Relaxed structures from a DFT study of Ru(acac)(CO)2 adsorbed on Ru(10-11)

They can include metastable forms and reference structures, such as a clean host or a free molecule. Learned potentials proposed many of the starting structures, and made any amorphous part.

A slab (C7H7O4Ru97), relaxed in rev-vdW-DF2 with the first 48 atoms held:
115
Lattice="12.7002 0 0 -2.2867 12.4927 0 0 0 25" pbc="T T F"
Ru -0.196 1.928 6
Ru 6.154 1.928 6
Ru 1.54 4.01 6
Ru 7.89 4.01 6
Ru 3.275 6.092 6
Ru 9.625 6.092 6
Ru -1.339 8.174 6
Ru 5.011 8.174 6
Ru 0.396 10.256 6
Ru 6.746 10.256 6
Ru 2.132 12.338 6
Ru 8.482 12.338 6
Ru 2.401 1.528 6.343
Ru 8.751 1.528 6.343
Ru 4.136 3.61 6.343
Ru 10.486 3.61 6.343
Ru -0.478 5.692 6.343
Ru 5.872 5.692 6.343
Ru 1.257 7.774 6.343
Ru 7.607 7.774 6.343
Ru 2.993 9.856 6.343
Ru 9.343 9.856 6.343
Ru -1.622 11.938 6.343
Ru 4.728 11.938 6.343
Ru 4.419 1.61 8.058
Ru 10.769 1.61 8.058
Ru -0.196 3.692 8.058
Ru 6.154 3.692 8.058
Ru 1.54 5.774 8.058
Ru 7.89 5.774 8.058
Ru 3.275 7.856 8.058
Ru 9.625 7.856 8.058
Ru -1.339 9.939 8.058
Ru 5.011 9.939 8.058
Ru 0.396 12.021 8.058
Ru 6.746 12.021 8.058
Ru 0.665 1.21 8.401
Ru 7.015 1.21 8.401
Ru 2.401 3.292 8.401
Ru 8.751 3.292 8.401
Ru 4.136 5.374 8.401
Ru 10.486 5.374 8.401
Ru -0.478 7.456 8.401
Ru 5.872 7.456 8.401
Ru 1.257 9.539 8.401
Ru 7.607 9.539 8.401
Ru 2.993 11.621 8.401
Ru 9.343 11.621 8.401
Ru -0.197 5.46 10.125
Ru 6.15 5.468 10.141
Ru 1.532 7.547 10.149
Ru 7.873 7.545 10.135
Ru 9.612 9.623 10.148
Ru 4.994 11.708 10.148
Ru 2.676 1.296 10.152
Ru 9.027 1.297 10.16
Ru 4.413 3.394 10.152
Ru 10.764 3.379 10.179
Ru 3.27 9.619 10.151
Ru -1.341 11.714 10.152
Ru 5.266 0.903 10.488
Ru 11.611 0.91 10.483
Ru 0.647 2.988 10.473
Ru 7.025 2.975 10.501
Ru 8.756 5.02 10.488
Ru 2.386 5.057 10.479
Ru 4.134 7.135 10.477
Ru 10.474 7.138 10.473
Ru -0.487 9.225 10.486
Ru 5.878 9.221 10.478
Ru 1.256 11.306 10.48
Ru 7.597 11.323 10.475
Ru 7.281 0.939 12.134
Ru 0.978 0.953 12.141
Ru 2.7 3.038 12.138
Ru 4.405 5.131 12.144
Ru -0.181 7.205 12.134
Ru 6.175 7.218 12.14
Ru 1.566 9.281 12.146
Ru 7.916 9.309 12.137
Ru 3.294 11.355 12.143
Ru 9.668 11.359 12.125
Ru 9.037 3.027 12.218
Ru 10.76 5.155 12.16
Ru 9.893 0.497 12.437
Ru 3.536 0.581 12.426
Ru 5.248 2.655 12.424
Ru 0.667 4.762 12.406
Ru 2.386 6.827 12.424
Ru 4.134 8.895 12.426
Ru 10.495 8.933 12.422
Ru -0.478 10.994 12.421
Ru 5.849 10.972 12.412
Ru 8.797 6.871 12.528
Ru 11.682 2.633 12.554
Ru 6.991 4.729 12.55
Ru 9.191 4.928 14.224
O 9.333 2.858 14.334
H 9.654 0.094 14.38
C 10.519 2.175 14.466
C 6.959 4.608 14.45
C 8.881 6.884 14.569
C 11.757 2.859 14.766
C 10.317 0.783 15.002
H -0.121 2.205 15.07
H 11.265 0.268 15.192
C 11.88 4.206 15.262
O 10.943 5.065 15.292
H 1.334 4.109 15.425
O 8.805 7.597 15.509
O 6.688 4.485 15.591
H 9.725 0.847 15.933
C 0.479 4.608 15.905
H 0.602 5.696 15.863
H 0.464 4.301 16.965

A slab (C7H7O4Ru97), relaxed in rev-vdW-DF2 with the first 48 atoms held:
115
Lattice="12.7002 0 0 -2.2867 12.4927 0 0 0 25" pbc="T T F"
Ru -0.196 1.928 6
Ru 6.154 1.928 6
Ru 1.54 4.01 6
Ru 7.89 4.01 6
Ru 3.275 6.092 6
Ru 9.625 6.092 6
Ru -1.339 8.174 6
Ru 5.011 8.174 6
Ru 0.396 10.256 6
Ru 6.746 10.256 6
Ru 2.132 12.338 6
Ru 8.482 12.338 6
Ru 2.401 1.528 6.343
Ru 8.751 1.528 6.343
Ru 4.136 3.61 6.343
Ru 10.486 3.61 6.343
Ru -0.478 5.692 6.343
Ru 5.872 5.692 6.343
Ru 1.257 7.774 6.343
Ru 7.607 7.774 6.343
Ru 2.993 9.856 6.343
Ru 9.343 9.856 6.343
Ru -1.622 11.938 6.343
Ru 4.728 11.938 6.343
Ru 4.419 1.61 8.058
Ru 10.769 1.61 8.058
Ru -0.196 3.692 8.058
Ru 6.154 3.692 8.058
Ru 1.54 5.774 8.058
Ru 7.89 5.774 8.058
Ru 3.275 7.856 8.058
Ru 9.625 7.856 8.058
Ru -1.339 9.939 8.058
Ru 5.011 9.939 8.058
Ru 0.396 12.021 8.058
Ru 6.746 12.021 8.058
Ru 0.665 1.21 8.401
Ru 7.015 1.21 8.401
Ru 2.401 3.292 8.401
Ru 8.751 3.292 8.401
Ru 4.136 5.374 8.401
Ru 10.486 5.374 8.401
Ru -0.478 7.456 8.401
Ru 5.872 7.456 8.401
Ru 1.257 9.539 8.401
Ru 7.607 9.539 8.401
Ru 2.993 11.621 8.401
Ru 9.343 11.621 8.401
Ru 9.024 1.299 10.143
Ru 4.413 3.379 10.139
Ru 6.139 5.48 10.14
Ru 1.516 7.554 10.148
Ru 9.613 9.621 10.114
Ru -1.345 11.703 10.138
Ru 5.006 11.701 10.149
Ru 2.678 1.307 10.172
Ru 10.76 3.372 10.167
Ru -0.195 5.47 10.16
Ru 7.893 7.546 10.152
Ru 3.271 9.63 10.153
Ru 5.266 0.898 10.487
Ru 11.627 0.904 10.484
Ru 0.649 2.984 10.497
Ru 6.999 2.979 10.473
Ru 2.38 5.065 10.464
Ru 8.757 5.066 10.502
Ru 4.123 7.145 10.473
Ru 10.482 7.121 10.497
Ru -0.487 9.231 10.487
Ru 5.867 9.224 10.471
Ru 1.254 11.324 10.486
Ru 7.607 11.309 10.473
Ru 7.309 0.944 12.135
Ru 8.984 3.027 12.129
Ru 4.437 5.138 12.138
Ru 6.165 7.218 12.133
Ru 1.568 9.303 12.142
Ru 7.911 9.296 12.126
Ru 3.32 11.349 12.143
Ru 9.66 11.363 12.136
Ru 0.963 0.957 12.176
Ru 2.731 3.039 12.214
Ru 10.807 5.088 12.206
Ru -0.178 7.24 12.191
Ru 9.864 0.543 12.401
Ru 5.33 2.694 12.414
Ru 6.971 4.754 12.401
Ru 2.417 6.848 12.407
Ru 4.133 8.905 12.428
Ru -0.487 10.994 12.408
Ru 5.875 10.981 12.426
Ru 3.609 0.511 12.484
Ru 11.573 2.541 12.488
Ru 0.791 4.828 12.466
Ru 10.468 8.983 12.487
Ru 8.747 6.817 12.557
O 11.261 7.705 13.925
C 2.509 1.907 13.95
Ru 0.867 2.959 14.184
C 10.367 6.661 14.158
C 11.108 5.401 14.324
H 8.158 7.16 14.36
O 11.485 3.053 14.541
C 10.597 4.082 14.491
O 3.254 1.153 14.593
H -0.527 5.535 14.572
H 8.977 2.697 14.845
H 8.467 4.411 14.818
C 9.154 7.043 14.96
C 9.273 3.724 15.11
H 9.291 8.042 15.394
C 1.659 4.077 15.482
H 8.9 6.304 15.729
H 9.392 3.76 16.21
O 2.205 4.78 16.223

A slab (C7H7O4Ru97), relaxed in rev-vdW-DF2 with the first 48 atoms held:
115
Lattice="12.7002 0 0 -2.2867 12.4927 0 0 0 25" pbc="T T F"
Ru -0.196 1.928 6
Ru 6.154 1.928 6
Ru 1.54 4.01 6
Ru 7.89 4.01 6
Ru 3.275 6.092 6
Ru 9.625 6.092 6
Ru -1.339 8.174 6
Ru 5.011 8.174 6
Ru 0.396 10.256 6
Ru 6.746 10.256 6
Ru 2.132 12.338 6
Ru 8.482 12.338 6
Ru 2.401 1.528 6.343
Ru 8.751 1.528 6.343
Ru 4.136 3.61 6.343
Ru 10.486 3.61 6.343
Ru -0.478 5.692 6.343
Ru 5.872 5.692 6.343
Ru 1.257 7.774 6.343
Ru 7.607 7.774 6.343
Ru 2.993 9.856 6.343
Ru 9.343 9.856 6.343
Ru -1.622 11.938 6.343
Ru 4.728 11.938 6.343
Ru 4.419 1.61 8.058
Ru 10.769 1.61 8.058
Ru -0.196 3.692 8.058
Ru 6.154 3.692 8.058
Ru 1.54 5.774 8.058
Ru 7.89 5.774 8.058
Ru 3.275 7.856 8.058
Ru 9.625 7.856 8.058
Ru -1.339 9.939 8.058
Ru 5.011 9.939 8.058
Ru 0.396 12.021 8.058
Ru 6.746 12.021 8.058
Ru 0.665 1.21 8.401
Ru 7.015 1.21 8.401
Ru 2.401 3.292 8.401
Ru 8.751 3.292 8.401
Ru 4.136 5.374 8.401
Ru 10.486 5.374 8.401
Ru -0.478 7.456 8.401
Ru 5.872 7.456 8.401
Ru 1.257 9.539 8.401
Ru 7.607 9.539 8.401
Ru 2.993 11.621 8.401
Ru 9.343 11.621 8.401
Ru 2.666 1.312 10.132
Ru 4.394 3.388 10.125
Ru -0.202 5.459 10.149
Ru 6.139 5.461 10.144
Ru 1.522 7.544 10.148
Ru 9.625 9.623 10.146
Ru 9.034 1.29 10.169
Ru 10.758 3.379 10.153
Ru 7.892 7.545 10.151
Ru 3.266 9.63 10.158
Ru -1.345 11.717 10.152
Ru 5.007 11.705 10.171
Ru 5.308 0.853 10.502
Ru 11.62 0.9 10.468
Ru 0.658 2.975 10.477
Ru 7.007 2.969 10.478
Ru 2.398 5.062 10.473
Ru 8.739 5.06 10.484
Ru 10.485 7.142 10.478
Ru 4.126 7.16 10.471
Ru -0.483 9.235 10.489
Ru 5.859 9.23 10.462
Ru 1.272 11.317 10.509
Ru 7.598 11.321 10.466
Ru 0.927 0.964 12.139
Ru 2.678 3.055 12.133
Ru 9.067 3.059 12.137
Ru 10.796 5.126 12.144
Ru 4.43 5.167 12.136
Ru -0.181 7.195 12.143
Ru 6.192 7.202 12.125
Ru 1.532 9.273 12.142
Ru 7.932 9.272 12.13
Ru 9.643 11.368 12.135
Ru 7.306 1.024 12.19
Ru 3.275 11.337 12.248
Ru 11.626 2.671 12.424
Ru 0.656 4.736 12.425
Ru 7.016 4.77 12.411
Ru 2.377 6.813 12.419
Ru 8.755 6.823 12.426
Ru 4.126 8.827 12.414
Ru 10.482 8.912 12.425
Ru -0.508 10.988 12.427
Ru 9.896 0.526 12.515
Ru 3.509 0.565 12.528
Ru 5.277 2.743 12.488
Ru 5.9 10.877 12.482
Ru 5.583 0.82 14.207
O 7.669 1.244 14.232
O 3.75 11.31 14.369
C 3.575 0.442 14.514
C 8.778 0.448 14.47
C 5.209 2.79 14.518
C 5.013 10.767 14.504
H 4.21 8.726 14.597
C 6.243 11.502 14.594
H 7.071 10.944 15.041
C 4.925 9.402 15.14
H 9.941 2.113 15.217
H 5.9 8.903 15.195
H 10.687 0.511 15.508
C 9.736 1.064 15.471
O 5.089 3.477 15.473
O 3.038 0.249 15.551
H 4.487 9.492 16.149
H 9.279 1.033 16.477

A slab (C7H7O4Ru97), relaxed in rev-vdW-DF2 with the first 48 atoms held:
115
Lattice="12.7002 0 0 -2.2867 12.4927 0 0 0 25" pbc="T T F"
Ru -0.196 1.928 6
Ru 6.154 1.928 6
Ru 1.54 4.01 6
Ru 7.89 4.01 6
Ru 3.275 6.092 6
Ru 9.625 6.092 6
Ru -1.339 8.174 6
Ru 5.011 8.174 6
Ru 0.396 10.256 6
Ru 6.746 10.256 6
Ru 2.132 12.338 6
Ru 8.482 12.338 6
Ru 2.401 1.528 6.343
Ru 8.751 1.528 6.343
Ru 4.136 3.61 6.343
Ru 10.486 3.61 6.343
Ru -0.478 5.692 6.343
Ru 5.872 5.692 6.343
Ru 1.257 7.774 6.343
Ru 7.607 7.774 6.343
Ru 2.993 9.856 6.343
Ru 9.343 9.856 6.343
Ru -1.622 11.938 6.343
Ru 4.728 11.938 6.343
Ru 4.419 1.61 8.058
Ru 10.769 1.61 8.058
Ru -0.196 3.692 8.058
Ru 6.154 3.692 8.058
Ru 1.54 5.774 8.058
Ru 7.89 5.774 8.058
Ru 3.275 7.856 8.058
Ru 9.625 7.856 8.058
Ru -1.339 9.939 8.058
Ru 5.011 9.939 8.058
Ru 0.396 12.021 8.058
Ru 6.746 12.021 8.058
Ru 0.665 1.21 8.401
Ru 7.015 1.21 8.401
Ru 2.401 3.292 8.401
Ru 8.751 3.292 8.401
Ru 4.136 5.374 8.401
Ru 10.486 5.374 8.401
Ru -0.478 7.456 8.401
Ru 5.872 7.456 8.401
Ru 1.257 9.539 8.401
Ru 7.607 9.539 8.401
Ru 2.993 11.621 8.401
Ru 9.343 11.621 8.401
Ru 10.76 3.378 10.15
Ru -0.189 5.464 10.138
Ru 1.553 7.539 10.131
Ru 3.269 9.627 10.149
Ru 2.671 1.307 10.16
Ru 9.017 1.295 10.158
Ru 4.406 3.38 10.153
Ru 6.144 5.469 10.154
Ru 7.885 7.551 10.153
Ru 9.627 9.63 10.155
Ru -1.358 11.711 10.152
Ru 5.004 11.707 10.151
Ru -0.458 9.231 10.438
Ru 5.273 0.902 10.479
Ru 11.622 0.91 10.478
Ru 0.644 3.012 10.493
Ru 7 2.981 10.478
Ru 2.383 5.072 10.509
Ru 8.742 5.072 10.495
Ru 4.118 7.145 10.497
Ru 10.456 7.135 10.464
Ru 5.861 9.218 10.483
Ru 1.246 11.317 10.482
Ru 7.608 11.303 10.479
Ru 7.309 0.946 12.144
Ru 0.967 0.959 12.143
Ru 2.707 3.032 12.147
Ru 9.034 3.007 12.134
Ru 4.446 5.125 12.143
Ru -0.204 7.249 12.06
Ru 1.551 9.302 12.117
Ru 7.899 9.296 12.144
Ru 3.296 11.373 12.142
Ru 9.646 11.376 12.145
Ru 10.72 5.092 12.192
Ru 6.18 7.2 12.15
Ru 3.534 0.575 12.427
Ru 9.881 0.557 12.426
Ru 11.6 2.599 12.428
Ru 5.268 2.661 12.425
Ru 6.985 4.738 12.423
Ru 4.137 8.931 12.421
Ru -0.485 11.001 12.425
Ru 5.865 10.985 12.426
Ru 0.633 4.693 12.526
Ru 2.416 6.824 12.512
Ru 8.729 6.814 12.524
Ru 10.529 8.914 12.558
C 9.925 5.326 14.014
Ru 11.307 6.89 14.166
C 10.002 8.48 14.438
O 0.063 5.271 14.512
C 1.388 5.453 14.611
C 1.965 6.794 14.692
H 1.73 3.354 15.028
O 9.381 4.853 14.969
H 3.013 6.802 15.019
H 3.207 4.367 15.065
C 1.217 7.916 15.196
C 2.135 4.336 15.306
O -0.054 7.974 15.288
O 9.447 8.813 15.431
H 3.016 9.09 15.49
H 1.481 10.022 15.51
C 1.962 9.076 15.796
H 2.015 4.467 16.397
H 1.908 8.992 16.894
